Relaxed structures: P63/mmc Be(0001) on Cmcm BaPd(111)

35 cells of Be(0001) on 4 of BaPd(111), with [4 -11 7 0] along [1-10]; the film is strained by +2.0% and −1.4% in the plane and +0.1% along its normal. The learned potential PET-MAD placed the film on the substrate, for up to three pairs of terminations. DFT then relaxed up to 6 Å on each side of the interface, with the rest of the substrate held and the rest of the film rigid, and the same atoms of each slab alone.

The interface (Ba32Be210Pd32), relaxed in r2SCAN+rVV10:
274
Lattice="12.6026 0 0 3.065 12.3654 0 0 0 34.56" pbc="T T F"
Ba 3.207 5.502 6.649
Ba 9.508 5.502 6.649
Ba 4.739 11.684 6.649
Ba 11.041 11.684 6.649
Pd 3.107 2.252 6.845
Pd 9.408 2.252 6.845
Pd 4.639 8.435 6.845
Pd 10.94 8.435 6.845
Ba 6.253 2.965 7.349
Ba 12.555 2.965 7.349
Ba 7.786 9.148 7.349
Ba 14.087 9.148 7.349
Pd 4.75 0.046 7.605
Pd 11.051 0.046 7.605
Pd 6.282 6.229 7.605
Pd 12.583 6.229 7.605
Pd 4.703 4.831 9.499
Pd 11.004 4.831 9.499
Pd 6.235 11.014 9.499
Pd 12.536 11.014 9.499
Ba 3.199 1.936 9.832
Ba 9.5 1.936 9.832
Ba 4.731 8.119 9.832
Ba 11.033 8.119 9.832
Ba 1.487 5.629 10.413
Ba 7.788 5.629 10.413
Ba 3.019 11.811 10.413
Ba 9.32 11.811 10.413
Pd 6.261 2.733 10.63
Pd 12.563 2.733 10.63
Pd 7.794 8.916 10.63
Pd 14.095 8.916 10.63
Ba 12.519 10.819 12.64
Pd 11.072 1.332 12.729
Pd 4.635 1.419 12.668
Ba 4.773 4.667 12.691
Ba 11.044 4.673 12.658
Pd 12.535 7.538 12.658
Pd 6.199 7.683 12.716
Ba 6.315 10.867 12.688
Ba 7.795 2.169 13.431
Ba 9.315 8.438 13.539
Ba 1.405 2.198 13.579
Pd 7.805 5.542 13.57
Ba 2.919 8.366 13.557
Pd 9.328 11.655 13.598
Pd 13.892 5.349 13.898
Pd 14.996 11.437 14.203
Pd 6.541 4.118 15.522
Ba 4.85 1.116 15.972
Ba 6.492 7.413 16.044
Ba 12.73 7.473 15.992
Ba 11.217 1.413 16.147
Ba 3.461 4.792 16.162
Ba 9.569 4.995 16.221
Ba 4.671 10.907 16.231
Ba 11.141 11.27 16.196
Pd 13.067 4.313 16.88
Pd 14.155 10.342 16.857
Pd 7.998 10.374 16.903
Pd 1.904 1.895 16.992
Pd 7.706 2.221 17.025
Pd 3.138 7.901 17.033
Pd 9.788 8.323 17.011
Be 9.093 1.341 18.841
Be 6.361 4.922 18.813
Be 13.089 5.942 18.845
Be 12.645 9.848 18.845
Be 13.524 11.953 18.849
Be 2.342 0.324 18.883
Be 6.836 0.982 18.885
Be 3.275 2.428 18.885
Be 5.512 2.765 18.88
Be 12.135 3.784 18.886
Be 1.869 4.172 18.871
Be 2.751 6.305 18.887
Be 4.994 6.661 18.895
Be 11.711 7.71 18.919
Be 14.016 8.095 18.872
Be 8.137 9.087 18.853
Be 10.416 9.522 18.936
Be 14.946 10.214 18.948
Be 6.766 10.908 18.88
Be 9.028 11.263 18.891
Be 3.158 12.305 18.94
Be 4.6 0.656 19.015
Be 0.889 2.057 18.959
Be 7.76 3.192 19.005
Be 9.94 3.459 19.001
Be 4.141 4.533 19.037
Be 10.861 5.582 18.99
Be 7.229 6.983 19.016
Be 9.461 7.27 18.956
Be 3.733 8.492 19.028
Be 5.902 8.794 18.979
Be 11.298 1.695 19.091
Be 8.611 5.225 19.076
Be 4.56 10.573 19.115
Be 11.279 11.607 19.079
Be 2.007 2.889 20.73
Be 6.488 3.601 20.732
Be 13.241 4.645 20.721
Be 2.878 4.999 20.741
Be 11.877 6.416 20.746
Be 14.126 6.771 20.72
Be 12.774 8.542 20.719
Be 6.929 9.611 20.749
Be 9.163 9.95 20.734
Be 13.657 10.661 20.736
Be 9.237 0.066 20.758
Be 11.475 0.395 20.779
Be 1.124 0.763 20.759
Be 3.37 1.125 20.756
Be 5.63 1.487 20.763
Be 7.859 1.822 20.755
Be 10.089 2.174 20.789
Be 12.347 2.533 20.777
Be 4.26 3.23 20.764
Be 8.745 3.942 20.818
Be 10.995 4.298 20.775
Be 5.139 5.377 20.767
Be 7.385 5.71 20.787
Be 9.641 6.061 20.794
Be 3.777 7.114 20.754
Be 6.005 7.479 20.775
Be 8.262 7.834 20.757
Be 10.52 8.189 20.753
Be 2.404 8.887 20.753
Be 4.69 9.27 20.813
Be 11.415 10.296 20.77
Be 3.309 11.011 20.793
Be 5.581 11.398 20.775
Be 7.814 11.723 20.758
Be 10.042 12.076 20.763
Be 0.98 2.072 22.543
Be 3.227 2.425 22.545
Be 5.473 2.771 22.55
Be 12.225 3.834 22.544
Be 1.865 4.188 22.541
Be 6.357 4.892 22.542
Be 13.108 5.952 22.533
Be 2.746 6.302 22.541
Be 9.498 7.369 22.549
Be 11.747 7.719 22.541
Be 13.989 8.067 22.539
Be 3.638 8.428 22.547
Be 8.141 9.135 22.54
Be 10.385 9.489 22.549
Be 12.633 9.834 22.539
Be 14.878 10.19 22.545
Be 6.778 10.904 22.547
Be 9.024 11.249 22.547
Be 13.512 11.955 22.549
Be 2.347 0.307 22.55
Be 4.594 0.657 22.55
Be 6.835 1.004 22.553
Be 9.082 1.354 22.55
Be 11.333 1.71 22.566
Be 7.719 3.125 22.552
Be 9.973 3.48 22.568
Be 4.107 4.542 22.553
Be 8.61 5.248 22.573
Be 10.864 5.604 22.555
Be 4.995 6.659 22.554
Be 7.246 7.015 22.562
Be 5.894 8.779 22.561
Be 4.531 10.556 22.571
Be 11.266 11.602 22.555
Be 3.159 12.315 22.559
Be 9.226 0.058 24.345
Be 11.474 0.412 24.345
Be 1.12 0.765 24.345
Be 3.368 1.118 24.345
Be 5.616 1.471 24.345
Be 7.864 1.825 24.345
Be 10.112 2.178 24.345
Be 12.36 2.531 24.345
Be 2.005 2.885 24.345
Be 4.253 3.238 24.345
Be 6.501 3.591 24.345
Be 8.749 3.944 24.345
Be 10.997 4.298 24.345
Be 13.245 4.651 24.345
Be 2.891 5.004 24.345
Be 5.139 5.358 24.345
Be 7.387 5.711 24.345
Be 9.635 6.064 24.345
Be 11.883 6.417 24.345
Be 14.131 6.771 24.345
Be 3.776 7.124 24.345
Be 6.024 7.477 24.345
Be 8.272 7.831 24.345
Be 10.52 8.184 24.345
Be 12.768 8.537 24.345
Be 2.414 8.891 24.345
Be 4.662 9.244 24.345
Be 6.91 9.597 24.345
Be 9.158 9.95 24.345
Be 11.406 10.304 24.345
Be 13.654 10.657 24.345
Be 3.299 11.01 24.345
Be 5.547 11.364 24.345
Be 7.795 11.717 24.345
Be 10.043 12.07 24.345
Be 2.348 0.303 26.131
Be 4.596 0.656 26.131
Be 6.844 1.009 26.131
Be 9.092 1.363 26.131
Be 11.34 1.716 26.131
Be 0.985 2.069 26.131
Be 3.233 2.422 26.131
Be 5.481 2.776 26.131
Be 7.729 3.129 26.131
Be 9.977 3.482 26.131
Be 12.225 3.836 26.131
Be 1.871 4.189 26.131
Be 4.119 4.542 26.131
Be 6.367 4.896 26.131
Be 8.615 5.249 26.131
Be 10.863 5.602 26.131
Be 13.111 5.955 26.131
Be 2.756 6.309 26.131
Be 5.004 6.662 26.131
Be 7.252 7.015 26.131
Be 9.5 7.369 26.131
Be 11.748 7.722 26.131
Be 13.996 8.075 26.131
Be 3.642 8.428 26.131
Be 5.89 8.782 26.131
Be 8.138 9.135 26.131
Be 10.386 9.488 26.131
Be 12.634 9.842 26.131
Be 14.882 10.195 26.131
Be 4.527 10.548 26.131
Be 6.775 10.902 26.131
Be 9.023 11.255 26.131
Be 11.271 11.608 26.131
Be 13.519 11.961 26.131
Be 3.165 12.315 26.131
Be 9.228 0.057 27.96
Be 11.476 0.411 27.96
Be 1.121 0.764 27.96
Be 3.369 1.117 27.96
Be 5.617 1.47 27.96
Be 7.865 1.824 27.96
Be 10.113 2.177 27.96
Be 12.361 2.53 27.96
Be 2.007 2.884 27.96
Be 4.255 3.237 27.96
Be 6.503 3.59 27.96
Be 8.751 3.944 27.96
Be 10.999 4.297 27.96
Be 13.247 4.65 27.96
Be 2.892 5.003 27.96
Be 5.14 5.357 27.96
Be 7.388 5.71 27.96
Be 9.636 6.063 27.96
Be 11.884 6.417 27.96
Be 14.132 6.77 27.96
Be 3.778 7.123 27.96
Be 6.026 7.477 27.96
Be 8.274 7.83 27.96
Be 10.522 8.183 27.96
Be 12.77 8.537 27.96
Be 2.415 8.89 27.96
Be 4.663 9.243 27.96
Be 6.911 9.596 27.96
Be 9.159 9.95 27.96
Be 11.407 10.303 27.96
Be 13.655 10.656 27.96
Be 3.3 11.01 27.96
Be 5.549 11.363 27.96
Be 7.797 11.716 27.96
Be 10.045 12.069 27.96

The strained slab of P63/mmc Be(0001) alone (Be210), relaxed in r2SCAN+rVV10:
210
Lattice="12.6026 0 0 3.065 12.3654 0 0 0 22.4" pbc="T T F"
Be 2.343 0.301 6.678
Be 4.591 0.655 6.678
Be 6.839 1.008 6.678
Be 9.087 1.362 6.678
Be 11.335 1.715 6.678
Be 0.981 2.068 6.678
Be 3.228 2.421 6.678
Be 5.476 2.775 6.678
Be 7.724 3.128 6.678
Be 9.973 3.482 6.678
Be 12.221 3.835 6.678
Be 1.866 4.188 6.678
Be 4.114 4.541 6.678
Be 6.362 4.894 6.678
Be 8.61 5.248 6.678
Be 10.858 5.601 6.678
Be 13.106 5.955 6.678
Be 2.752 6.308 6.678
Be 5 6.661 6.678
Be 7.248 7.014 6.678
Be 9.496 7.367 6.678
Be 11.744 7.721 6.678
Be 13.992 8.074 6.678
Be 3.637 8.427 6.678
Be 5.885 8.781 6.678
Be 8.133 9.134 6.678
Be 10.381 9.488 6.678
Be 12.629 9.841 6.678
Be 14.877 10.194 6.678
Be 4.523 10.547 6.678
Be 6.771 10.9 6.678
Be 9.019 11.254 6.678
Be 11.267 11.607 6.678
Be 13.515 11.961 6.678
Be 3.16 12.314 6.678
Be 9.229 0.065 8.505
Be 11.477 0.419 8.505
Be 1.123 0.772 8.505
Be 3.371 1.125 8.505
Be 5.619 1.478 8.505
Be 7.867 1.832 8.505
Be 10.115 2.185 8.505
Be 12.363 2.538 8.505
Be 2.008 2.892 8.505
Be 4.256 3.245 8.505
Be 6.504 3.598 8.505
Be 8.752 3.951 8.505
Be 11 4.305 8.505
Be 13.248 4.658 8.505
Be 2.894 5.011 8.505
Be 5.142 5.365 8.505
Be 7.39 5.718 8.505
Be 9.638 6.071 8.505
Be 11.886 6.425 8.505
Be 14.134 6.778 8.505
Be 3.779 7.131 8.505
Be 6.027 7.484 8.505
Be 8.275 7.838 8.505
Be 10.523 8.191 8.505
Be 12.771 8.544 8.505
Be 2.417 8.898 8.505
Be 4.665 9.251 8.505
Be 6.913 9.604 8.505
Be 9.161 9.957 8.505
Be 11.409 10.311 8.505
Be 13.657 10.664 8.505
Be 3.302 11.017 8.505
Be 5.55 11.371 8.505
Be 7.798 11.724 8.505
Be 10.046 12.078 8.505
Be 2.339 0.299 10.295
Be 4.587 0.652 10.295
Be 6.835 1.005 10.295
Be 9.083 1.359 10.295
Be 11.331 1.712 10.295
Be 0.976 2.065 10.295
Be 3.224 2.418 10.295
Be 5.472 2.772 10.295
Be 7.72 3.125 10.295
Be 9.968 3.478 10.295
Be 12.216 3.832 10.295
Be 1.862 4.185 10.295
Be 4.11 4.538 10.295
Be 6.358 4.891 10.295
Be 8.606 5.245 10.295
Be 10.854 5.598 10.295
Be 13.102 5.952 10.295
Be 2.747 6.305 10.295
Be 4.995 6.658 10.295
Be 7.243 7.011 10.295
Be 9.491 7.365 10.295
Be 11.739 7.718 10.295
Be 13.987 8.071 10.295
Be 3.633 8.425 10.295
Be 5.881 8.778 10.295
Be 8.129 9.131 10.295
Be 10.377 9.484 10.295
Be 12.625 9.838 10.295
Be 14.873 10.191 10.295
Be 4.518 10.544 10.295
Be 6.766 10.898 10.295
Be 9.014 11.251 10.295
Be 11.262 11.604 10.295
Be 13.51 11.957 10.295
Be 3.156 12.311 10.295
Be 9.221 0.057 12.088
Be 11.469 0.411 12.088
Be 1.114 0.764 12.088
Be 3.362 1.117 12.088
Be 5.61 1.47 12.088
Be 7.858 1.824 12.088
Be 10.106 2.177 12.088
Be 12.354 2.53 12.088
Be 2 2.884 12.088
Be 4.248 3.237 12.088
Be 6.496 3.59 12.088
Be 8.744 3.944 12.088
Be 10.992 4.297 12.088
Be 13.24 4.65 12.088
Be 2.885 5.003 12.088
Be 5.133 5.357 12.088
Be 7.381 5.71 12.088
Be 9.629 6.063 12.088
Be 11.877 6.417 12.088
Be 14.125 6.77 12.088
Be 3.771 7.123 12.088
Be 6.019 7.477 12.088
Be 8.267 7.83 12.088
Be 10.515 8.183 12.088
Be 12.763 8.537 12.088
Be 2.408 8.89 12.088
Be 4.656 9.243 12.088
Be 6.904 9.596 12.088
Be 9.152 9.95 12.088
Be 11.4 10.303 12.088
Be 13.648 10.656 12.088
Be 3.294 11.01 12.088
Be 5.542 11.363 12.088
Be 7.79 11.716 12.088
Be 10.038 12.069 12.088
Be 2.342 0.302 13.873
Be 4.59 0.655 13.873
Be 6.838 1.008 13.873
Be 9.086 1.362 13.873
Be 11.334 1.715 13.873
Be 0.98 2.068 13.873
Be 3.228 2.422 13.873
Be 5.476 2.775 13.873
Be 7.724 3.128 13.873
Be 9.972 3.482 13.873
Be 12.22 3.835 13.873
Be 1.865 4.188 13.873
Be 4.113 4.542 13.873
Be 6.361 4.895 13.873
Be 8.609 5.248 13.873
Be 10.857 5.601 13.873
Be 13.105 5.955 13.873
Be 2.751 6.308 13.873
Be 4.999 6.661 13.873
Be 7.247 7.015 13.873
Be 9.495 7.368 13.873
Be 11.743 7.721 13.873
Be 13.991 8.074 13.873
Be 3.636 8.428 13.873
Be 5.884 8.781 13.873
Be 8.132 9.134 13.873
Be 10.38 9.488 13.873
Be 12.628 9.841 13.873
Be 14.876 10.194 13.873
Be 4.522 10.547 13.873
Be 6.77 10.901 13.873
Be 9.018 11.254 13.873
Be 11.266 11.607 13.873
Be 13.514 11.961 13.873
Be 3.159 12.314 13.873
Be 9.222 0.057 15.703
Be 11.47 0.41 15.703
Be 1.115 0.763 15.703
Be 3.364 1.116 15.703
Be 5.611 1.47 15.703
Be 7.859 1.823 15.703
Be 10.107 2.176 15.703
Be 12.356 2.53 15.703
Be 2.001 2.883 15.703
Be 4.249 3.236 15.703
Be 6.497 3.59 15.703
Be 8.745 3.943 15.703
Be 10.993 4.296 15.703
Be 13.241 4.649 15.703
Be 2.886 5.003 15.703
Be 5.135 5.356 15.703
Be 7.382 5.709 15.703
Be 9.63 6.063 15.703
Be 11.878 6.416 15.703
Be 14.127 6.769 15.703
Be 3.772 7.123 15.703
Be 6.02 7.476 15.703
Be 8.268 7.829 15.703
Be 10.516 8.182 15.703
Be 12.764 8.536 15.703
Be 2.409 8.889 15.703
Be 4.657 9.242 15.703
Be 6.905 9.596 15.703
Be 9.153 9.949 15.703
Be 11.402 10.302 15.703
Be 13.649 10.655 15.703
Be 3.295 11.009 15.703
Be 5.543 11.362 15.703
Be 7.791 11.715 15.703
Be 10.039 12.069 15.703
